Relaxed structures from a DFT study of Al vacancy in NiAl (Pm-3m)

They can include metastable forms and reference structures, such as a clean host or a free molecule. Learned potentials proposed many of the starting structures, and made any amorphous part.

A periodic cell (Al53Ni54), relaxed in r2SCAN:
107
Lattice="8.5913 8.5913 0 8.5913 0 8.5913 8.5913 0 -8.5913" pbc="T T T"
Ni 9.963 1.372 -7.22
Al 12.889 4.297 -7.164
Al 15.77 7.178 -7.182
Ni 11.439 2.847 -5.745
Ni 8.593 2.86 -5.732
Ni 14.316 5.725 -5.727
Ni 17.163 8.572 -5.659
Al 7.153 1.44 -4.291
Al 10.022 1.431 -4.344
Al 12.889 1.428 -4.295
Al 10.019 4.297 -4.295
Al 12.875 4.284 -4.308
Al 15.76 4.292 -4.3
Al 12.884 7.168 -4.3
Al 15.744 7.153 -4.295
Al 18.623 7.153 -4.292
Ni 8.595 0.003 -2.879
Ni 11.454 0.007 -2.869
Ni 8.599 2.863 -2.869
Ni 11.446 2.854 -2.869
Ni 14.316 2.865 -2.868
Ni 11.457 5.725 -2.868
Ni 14.315 5.724 -2.869
Ni 17.18 5.724 -2.868
Ni 14.316 8.589 -2.868
Al 4.301 1.44 -1.439
Al 7.161 1.431 -1.431
Al 10.021 1.43 -1.433
Al 12.887 1.438 -1.435
Al 15.769 1.411 -1.414
Al 7.158 4.295 -1.435
Al 10.03 4.295 -1.435
Al 12.883 4.292 -1.424
Al 15.744 4.297 -1.439
Al 18.623 4.301 -1.439
Al 10.002 7.178 -1.414
Al 12.889 7.153 -1.439
Al 15.752 7.16 -1.432
Al 18.614 7.161 -1.431
Al 21.477 7.157 -1.435
Ni 5.714 0.003 0.002
Ni 14.294 0.008 0.008
Ni 14.347 2.837 0.013
Ni 2.86 2.86 0
Ni 5.723 2.862 0.006
Ni 8.591 2.882 -0.002
Ni 11.458 2.867 0.003
Ni 17.164 2.933 -0.02
Ni 8.6 5.702 0.008
Ni 14.316 5.724 -0.004
Ni 17.186 5.713 0.002
Ni 20.045 5.723 0.006
Ni 11.429 5.755 0.013
Ni 11.525 8.572 -0.02
Ni 17.178 8.587 -0.005
Ni 20.065 8.59 -0.002
Al 4.249 1.431 1.43
Al 7.16 1.43 1.429
Al 10.021 1.429 1.428
Al 12.892 1.436 1.435
Al 15.897 1.377 1.377
Al 18.614 4.249 1.43
Al 7.157 4.295 1.437
Al 10.028 4.3 1.435
Al 12.887 4.296 1.429
Al 15.745 4.301 1.439
Al 12.893 7.153 1.439
Al 15.753 7.161 1.43
Al 18.613 7.16 1.429
Al 21.478 7.157 1.437
Al 9.969 7.306 1.377
Ni 14.347 0.014 2.836
Ni 14.336 2.847 2.846
Ni 11.439 5.745 2.846
Ni 8.606 5.755 2.836
Ni 2.86 0.001 2.859
Ni 5.723 0.007 2.861
Ni 11.458 0.004 2.866
Ni 5.723 2.854 2.853
Ni 8.595 2.867 2.865
Ni 11.453 2.862 2.861
Ni 14.32 5.729 2.867
Ni 17.19 5.723 2.861
Ni 20.037 5.723 2.853
Ni 17.182 8.59 2.881
Al 7.157 1.438 4.294
Al 10.028 1.436 4.299
Al 12.887 1.43 4.295
Al 10.021 4.296 4.295
Al 12.883 4.292 4.291
Al 15.759 4.292 4.291
Al 12.884 7.167 4.291
Al 15.749 7.158 4.294
Al 18.621 7.157 4.294
Ni 8.6 0.009 5.701
Ni 11.439 2.847 5.744
Ni 14.32 2.868 5.728
Ni 11.46 5.729 5.728
Ni 14.322 5.731 5.729
Ni 17.178 5.746 5.745
Ni 14.338 8.586 5.745
Ni 11.429 0.014 5.754
Ni 8.605 2.837 5.754
Al 12.884 4.292 7.166
Al 15.789 7.198 7.197
Al 9.969 1.377 7.304
Ni 14.338 5.746 8.585

A periodic cell (Al53Ni54), relaxed in r2SCAN:
107
Lattice="8.5913 8.5913 0 8.5913 0 8.5913 8.5913 0 -8.5913" pbc="T T T"
Ni 8.599 0.008 -8.556
Al 12.891 4.299 -7.163
Al 15.745 7.154 -7.162
Ni 10.032 1.441 -7.142
Ni 11.467 2.875 -5.716
Ni 14.321 5.73 -5.725
Ni 17.176 8.585 -5.735
Al 7.156 1.429 -4.29
Al 10.022 1.431 -4.349
Al 12.889 1.437 -4.297
Al 10.028 4.298 -4.297
Al 12.885 4.293 -4.295
Al 15.746 4.297 -4.305
Al 12.888 7.155 -4.306
Al 15.757 7.165 -4.3
Al 18.612 7.156 -4.29
Ni 2.901 0.002 -2.864
Ni 8.597 0.006 -2.871
Ni 11.467 0.005 -2.872
Ni 8.596 2.875 -2.872
Ni 11.452 2.861 -2.869
Ni 14.337 2.852 -2.864
Ni 17.185 2.901 -2.863
Ni 8.586 5.69 -2.863
Ni 11.443 5.746 -2.864
Ni 14.317 5.726 -2.863
Ni 17.176 5.71 -2.865
Ni 14.301 8.585 -2.865
Ni 22.872 8.586 -2.863
Al 15.782 1.4 -1.469
Al 9.991 7.191 -1.469
Al 4.302 1.437 -1.433
Al 7.161 1.429 -1.435
Al 10.021 1.43 -1.44
Al 12.884 1.437 -1.428
Al 7.156 4.291 -1.425
Al 10.028 4.293 -1.428
Al 12.885 4.294 -1.435
Al 15.751 4.292 -1.422
Al 18.619 4.302 -1.433
Al 12.884 7.16 -1.422
Al 15.755 7.164 -1.432
Al 18.612 7.161 -1.435
Al 21.473 7.157 -1.425
Ni 5.717 0.007 0.009
Ni 8.592 0.001 0.017
Ni 11.456 0.001 0.002
Ni 14.341 0.007 -0.012
Ni 17.181 2.848 -0.025
Ni 5.723 2.856 0.004
Ni 8.592 2.865 0.002
Ni 11.453 2.862 -0.001
Ni 14.328 2.852 0
Ni 8.599 5.749 -0.013
Ni 11.443 5.737 0
Ni 14.32 5.728 -0.007
Ni 17.189 5.717 0.009
Ni 20.039 5.723 0.004
Ni 11.439 8.59 -0.024
Al 4.237 1.427 1.431
Al 7.15 1.436 1.428
Al 10.027 1.436 1.429
Al 12.89 1.427 1.431
Al 15.797 1.439 1.435
Al 18.61 4.238 1.431
Al 7.164 4.295 1.43
Al 10.018 4.299 1.431
Al 12.886 4.295 1.431
Al 15.752 4.297 1.43
Al 18.619 7.15 1.428
Al 10.03 7.206 1.434
Al 12.889 7.161 1.43
Al 15.745 7.154 1.428
Al 21.478 7.165 1.43
Ni 17.182 8.59 2.824
Ni 5.738 0.004 2.874
Ni 11.436 0 2.88
Ni 14.323 0.006 2.852
Ni 8.591 2.845 2.88
Ni 5.725 2.854 2.859
Ni 11.449 2.858 2.868
Ni 14.324 2.857 2.858
Ni 17.174 2.871 2.87
Ni 8.597 5.731 2.852
Ni 11.448 5.732 2.858
Ni 14.323 5.732 2.871
Ni 17.187 5.738 2.874
Ni 20.036 5.726 2.859
Ni 11.462 8.583 2.87
Al 7.189 1.4 4.324
Al 9.988 1.397 4.334
Al 12.89 1.436 4.289
Al 10.027 4.298 4.289
Al 12.885 4.294 4.297
Al 15.749 4.29 4.286
Al 12.881 7.158 4.286
Al 15.782 7.191 4.324
Al 18.583 7.189 4.324
Ni 11.433 2.842 5.727
Ni 14.316 2.872 5.727
Ni 11.463 5.725 5.727
Ni 14.336 5.745 5.728
Al 15.789 7.198 7.134
Al 9.999 1.408 7.17
Al 12.881 4.289 7.16
Ni 11.45 2.858 8.579
Ni 14.324 5.733 8.58

A periodic cell (Al53Ni54), relaxed in r2SCAN:
107
Lattice="8.5913 8.5913 0 8.5913 0 8.5913 8.5913 0 -8.5913" pbc="T T T"
Ni 8.608 0.016 -8.575
Ni 11.44 2.848 -8.576
Al 12.88 4.289 -7.16
Al 15.758 7.167 -7.16
Ni 8.607 0.016 -5.744
Ni 11.44 0.016 -5.744
Ni 8.608 2.848 -5.744
Ni 11.439 2.848 -5.744
Ni 14.319 5.728 -5.728
Al 7.167 1.432 -4.303
Al 10.024 1.432 -4.323
Al 12.88 1.432 -4.303
Al 10.024 4.289 -4.303
Al 12.878 4.286 -4.305
Al 15.751 4.296 -4.295
Al 12.888 7.159 -4.295
Al 15.761 7.169 -4.305
Al 18.615 7.167 -4.303
Ni 5.728 0 -2.864
Ni 8.594 0.003 -2.866
Ni 11.453 0.003 -2.866
Ni 5.728 2.864 -2.864
Ni 8.594 2.861 -2.866
Ni 11.453 2.861 -2.866
Ni 14.319 2.864 -2.864
Ni 8.592 5.728 -2.864
Ni 11.456 5.728 -2.864
Ni 14.319 5.728 -2.864
Ni 17.183 5.728 -2.864
Al 4.289 1.432 -1.425
Al 7.16 1.432 -1.432
Al 10.024 1.432 -1.435
Al 12.887 1.432 -1.432
Al 15.758 1.432 -1.425
Al 7.16 4.296 -1.432
Al 10.024 4.296 -1.432
Al 12.888 4.296 -1.432
Al 15.761 4.286 -1.423
Al 18.615 4.289 -1.425
Al 10.024 7.167 -1.425
Al 12.878 7.169 -1.422
Al 15.751 7.159 -1.432
Al 18.615 7.16 -1.432
Al 21.479 7.159 -1.432
Ni 2.848 0.016 0.016
Ni 5.726 0.003 0.002
Ni 8.594 0.002 0.002
Ni 11.454 0.002 0.002
Ni 14.322 0.003 0.002
Ni 17.199 2.848 0.016
Ni 5.726 2.861 0.002
Ni 8.594 2.862 0.002
Ni 11.454 2.862 0.002
Ni 14.322 2.861 0.002
Ni 5.728 5.728 0
Ni 8.594 5.73 0.002
Ni 11.453 5.73 0.002
Ni 14.319 5.728 0
Ni 17.186 5.725 0.002
Ni 20.044 5.725 0.002
Al 4.269 1.432 1.432
Al 7.157 1.432 1.432
Al 10.024 1.432 1.432
Al 12.891 1.432 1.432
Al 15.778 1.432 1.432
Al 7.16 4.296 1.432
Al 10.024 4.299 1.432
Al 12.887 4.296 1.432
Al 15.758 4.288 1.432
Al 18.615 4.269 1.432
Al 10.024 7.186 1.432
Al 12.88 7.167 1.432
Al 15.751 7.16 1.432
Al 18.615 7.156 1.432
Al 21.479 7.16 1.432
Ni 5.726 0.003 2.861
Ni 8.594 0.002 2.862
Ni 11.454 0.002 2.862
Ni 14.322 0.003 2.861
Ni 5.726 2.861 2.861
Ni 8.594 2.862 2.862
Ni 11.454 2.862 2.862
Ni 14.322 2.861 2.861
Ni 8.594 5.73 2.861
Ni 11.453 5.73 2.861
Ni 14.319 5.728 2.864
Ni 17.186 5.725 2.861
Ni 20.044 5.725 2.861
Al 7.16 1.432 4.295
Al 10.024 1.432 4.299
Al 12.887 1.432 4.295
Al 10.024 4.296 4.296
Al 12.888 4.296 4.296
Al 15.761 4.286 4.286
Al 12.878 7.169 4.286
Al 15.751 7.159 4.296
Al 18.615 7.16 4.295
Ni 5.728 0 5.727
Ni 8.594 0.003 5.73
Ni 11.453 0.003 5.73
Ni 8.594 2.861 5.73
Ni 11.453 2.861 5.73
Ni 11.456 5.728 5.727
Ni 14.319 5.728 5.727
Al 10.024 1.432 7.186
Al 12.878 4.286 7.169
Al 15.761 7.169 7.169

A periodic cell (Al53Ni54), relaxed in r2SCAN:
107
Lattice="8.5913 8.5913 0 8.5913 0 8.5913 8.5913 0 -8.5913" pbc="T T T"
Al 12.867 4.275 -7.197
Al 15.751 7.159 -7.169
Ni 10.147 1.555 -7.126
Ni 8.602 0.01 -5.786
Ni 14.324 5.732 -5.739
Ni 14.324 8.585 -5.741
Ni 11.517 2.925 -5.626
Al 10.027 1.435 -4.363
Al 7.154 1.429 -4.285
Al 12.895 1.416 -4.292
Al 10.008 4.303 -4.293
Al 12.912 4.32 -4.3
Al 15.752 4.295 -4.308
Al 12.887 7.16 -4.308
Al 15.765 7.173 -4.299
Al 18.613 7.154 -4.284
Ni 5.711 0.008 -2.851
Ni 8.601 0.009 -2.865
Ni 8.59 2.856 -2.873
Ni 11.46 2.868 -2.886
Ni 14.301 2.884 -2.896
Ni 17.163 2.877 -2.884
Ni 8.586 5.732 -2.853
Ni 11.476 5.709 -2.896
Ni 14.328 5.736 -2.863
Ni 17.191 5.71 -2.852
Ni 11.469 8.571 -2.884
Ni 20.039 8.589 -2.873
Ni 5.698 2.853 -2.832
Ni 20.037 5.697 -2.832
Al 15.703 1.487 -1.501
Al 10.079 7.111 -1.501
Al 7.151 1.424 -1.434
Al 10.028 1.436 -1.438
Al 12.875 1.434 -1.436
Al 4.145 1.476 -1.392
Al 18.659 4.144 -1.392
Al 7.163 4.292 -1.431
Al 10.026 4.283 -1.436
Al 12.888 4.296 -1.433
Al 15.751 4.301 -1.433
Al 18.608 7.15 -1.434
Al 12.893 7.159 -1.433
Al 15.755 7.163 -1.421
Al 21.476 7.162 -1.431
Ni 5.682 0.044 -0.002
Ni 8.594 0.002 -0.002
Ni 14.336 0.025 -0.002
Al 0.282 0.281 -0.001
Ni 5.738 2.848 -0.002
Ni 17.09 2.827 -0.001
Ni 8.572 2.859 -0.002
Ni 11.466 2.874 -0.002
Ni 14.319 2.861 -0.002
Ni 5.728 5.727 -0.002
Ni 8.617 5.744 -0.002
Ni 11.453 5.726 -0.002
Ni 14.318 5.726 -0.002
Ni 17.227 5.681 -0.002
Ni 20.031 5.737 -0.002
Ni 11.419 8.498 -0.002
Ni 20.042 8.571 -0.002
Al 7.151 1.424 1.431
Al 10.028 1.436 1.435
Al 12.875 1.434 1.433
Al 4.145 1.476 1.389
Al 18.659 4.144 1.389
Al 7.163 4.292 1.427
Al 10.026 4.283 1.433
Al 12.888 4.296 1.43
Al 15.751 4.301 1.43
Al 18.608 7.15 1.431
Al 12.893 7.159 1.43
Al 15.755 7.163 1.417
Al 21.476 7.162 1.427
Al 15.703 1.487 1.498
Al 10.079 7.111 1.498
Ni 5.711 0.008 2.848
Ni 5.698 2.853 2.829
Ni 17.191 5.71 2.848
Ni 20.037 5.697 2.829
Ni 8.601 0.009 2.861
Ni 8.59 2.856 2.87
Ni 11.46 2.868 2.882
Ni 14.301 2.884 2.893
Ni 17.163 2.877 2.881
Ni 8.586 5.732 2.85
Ni 11.477 5.709 2.893
Ni 14.328 5.736 2.86
Ni 11.469 8.571 2.881
Ni 20.039 8.589 2.87
Al 7.154 1.429 4.281
Al 12.895 1.416 4.289
Al 10.008 4.303 4.289
Al 12.912 4.32 4.297
Al 15.752 4.295 4.305
Al 12.887 7.16 4.305
Al 15.765 7.173 4.295
Al 18.613 7.154 4.281
Al 10.027 1.435 4.36
Ni 11.517 2.925 5.623
Ni 14.324 5.732 5.736
Ni 14.324 8.585 5.738
Ni 8.602 0.009 5.782
Ni 10.146 1.554 7.122
Al 12.868 4.275 7.194
Al 15.751 7.159 7.166
